Relaxed surfaces of Ta4N3C (P-6m2)

Miller indices refer to the conventional cell with roughly a = 5.9 Å, c = 2.9 Å. A slab's termination, or an adsorbate's site, needn't be the most stable one. Unless it was free, the lattice is the bulk crystal's, which may come from another functional.

A (10-10) slab (3 C, 9 N and 12 Ta atoms), relaxed in r2SCAN with the first 8 atoms held:
24
Lattice="2.8731 0 0 0 5.9255 0 0 0 28.5712" pbc="T T F"
N 0 1.494 12.582
N 0 4.432 12.582
Ta 1.437 0 13.441
Ta 1.437 2.963 13.43
C 0 0 15.14
N 0 2.963 15.126
Ta 1.437 1.471 15.99
Ta 1.437 4.454 15.99
N 0 1.463 7.647
N 0 4.463 7.647
Ta 1.437 0 8.23
Ta 1.437 2.963 8.237
N 0 0 9.982
C 0 2.963 9.989
Ta 1.437 1.492 10.863
Ta 1.437 4.433 10.863
N 0 1.475 17.714
N 0 4.45 17.714
Ta 1.437 0 18.566
Ta 1.437 2.963 18.57
N 0 0 20.253
C 0 2.963 20.326
Ta 1.437 1.497 21.082
Ta 1.437 4.429 21.082

A (11-20) slab (4 C, 12 N and 16 Ta atoms), relaxed in r2SCAN:
32
Lattice="2.8731 0 0 0 10.2632 0 0 0 26.7306" pbc="T T F"
Ta 1.437 6.126 7.595
N 0 7.595 7.639
C 0 5.111 8.899
Ta 1.437 8.592 8.938
Ta 1.437 3.53 8.967
N 0 10.131 9.086
N 0 2.564 10.328
Ta 1.437 0.787 10.367
Ta 1.437 5.998 10.444
N 0 7.706 10.417
C 0 0.008 11.876
Ta 1.437 3.415 11.869
N 0 5.121 11.903
Ta 1.437 8.563 11.902
Ta 1.437 0.857 13.335
N 0 2.581 13.326
Ta 1.437 5.988 13.395
N 0 7.712 13.405
Ta 1.437 3.432 14.828
N 0 10.252 14.827
C 0 5.139 14.854
Ta 1.437 8.547 14.862
Ta 1.437 0.866 16.287
N 0 2.575 16.314
Ta 1.437 5.918 16.364
N 0 7.695 16.402
N 0 4.999 17.645
Ta 1.437 3.461 17.793
Ta 1.437 8.662 17.764
C 0 10.243 17.832
Ta 1.437 0.994 19.135
N 0 2.464 19.092

A (21-30) slab (6 C, 18 N and 24 Ta atoms), relaxed in r2SCAN with the first 20 atoms held:
48
Lattice="2.8731 0 0 0 15.6773 0 0 0 27.8107" pbc="T T F"
Ta 1.437 15.129 11.639
Ta 1.437 7.275 11.653
N 0 3.924 12.274
N 0 11.744 12.291
Ta 1.437 2.232 12.602
Ta 1.437 10.078 12.611
C 0 6.719 13.258
N 0 14.567 13.269
Ta 1.437 5.051 13.579
Ta 1.437 12.874 13.592
N 0 1.666 14.23
N 0 9.523 14.214
Ta 1.437 7.831 14.542
Ta 1.437 0 14.551
N 0 4.489 15.208
C 0 12.318 15.197
Ta 1.437 2.796 15.532
Ta 1.437 10.65 15.518
N 0 7.265 16.17
N 0 15.122 16.154
N 0 13.452 7.653
Ta 1.437 12.016 7.873
N 0 0.548 8.593
Ta 1.437 14.716 8.724
C 0 11.188 9.313
N 0 3.356 9.589
Ta 1.437 1.759 9.679
Ta 1.437 9.662 9.733
N 0 14.045 10.343
Ta 1.437 4.508 10.637
N 0 6.111 10.576
Ta 1.437 12.355 10.685
C 0 1.14 11.312
N 0 8.994 11.266
Ta 1.437 5.582 16.482
Ta 1.437 13.379 16.527
C 0 2.239 17.142
N 0 10.061 17.14
Ta 1.437 0.667 17.399
Ta 1.437 8.373 17.456
N 0 12.713 17.967
N 0 5.025 18.06
Ta 1.437 3.325 18.426
Ta 1.437 11.229 18.418
C 0 7.739 19.2
Ta 1.437 6.118 19.31
N 0 10.478 19.864
Ta 1.437 9.038 20.204

A (40-41) slab (9 C, 27 N and 36 Ta atoms), relaxed in r2SCAN with the first 32 atoms held:
72
Lattice="5.9255 0 0 2.9627 12.5861 0 0 0 25.6262" pbc="T T F"
N 5.925 0.537 10.945
C 2.963 0.531 10.958
N 4.457 6.821 10.964
N 7.394 6.821 10.964
Ta 4.454 11.459 11.148
Ta 7.397 11.459 11.148
Ta 2.963 5.159 11.164
Ta 5.925 5.164 11.153
C 2.963 3.155 12.129
N 5.925 3.161 12.116
N 4.457 9.445 12.136
N 7.394 9.445 12.136
Ta 1.492 1.497 12.319
Ta 4.434 1.497 12.319
Ta 2.963 7.783 12.335
Ta 5.925 7.787 12.324
C 2.963 5.778 13.301
N 5.925 5.784 13.287
N 4.457 12.068 13.307
N 7.394 12.068 13.307
Ta 1.492 4.12 13.49
Ta 4.434 4.12 13.49
Ta 2.963 10.406 13.507
Ta 5.925 10.411 13.496
N 1.494 2.106 14.479
N 4.432 2.106 14.479
C 2.963 8.402 14.472
N 5.925 8.407 14.459
Ta 2.963 0.448 14.667
Ta 5.925 0.443 14.678
Ta 4.434 6.744 14.662
Ta 7.417 6.744 14.662
N 4.418 11.354 7.655
N 7.433 11.354 7.655
Ta 2.963 9.839 7.823
Ta 5.925 9.916 7.799
C 5.925 7.834 8.584
N 2.963 7.887 8.726
N 1.461 1.495 8.801
N 4.464 1.495 8.801
Ta 2.963 12.528 8.773
Ta 5.925 12.533 8.788
Ta 1.503 6.213 8.897
Ta 4.422 6.213 8.897
N 1.462 4.278 9.791
N 4.463 4.278 9.791
N 2.963 10.492 9.807
C 5.925 10.493 9.797
Ta 2.963 2.549 9.928
Ta 5.925 2.544 9.923
Ta 4.45 8.805 10.015
Ta 7.401 8.805 10.015
N 1.478 4.768 15.624
N 4.447 4.768 15.624
N 5.925 11.004 15.664
Ta 2.963 3.101 15.797
Ta 5.925 3.118 15.818
C 2.963 10.967 15.806
Ta 4.429 9.317 15.869
Ta 7.422 9.317 15.869
N 2.963 1.103 16.832
N 4.434 7.229 16.778
N 7.417 7.229 16.778
Ta 2.963 5.8 16.932
Ta 5.925 5.804 16.942
C 5.925 1.102 17.015
Ta 4.43 12.1 16.972
Ta 7.421 12.1 16.972
N 2.963 3.749 17.845
C 5.925 3.844 17.96
Ta 1.455 2.385 18.095
Ta 4.471 2.385 18.095
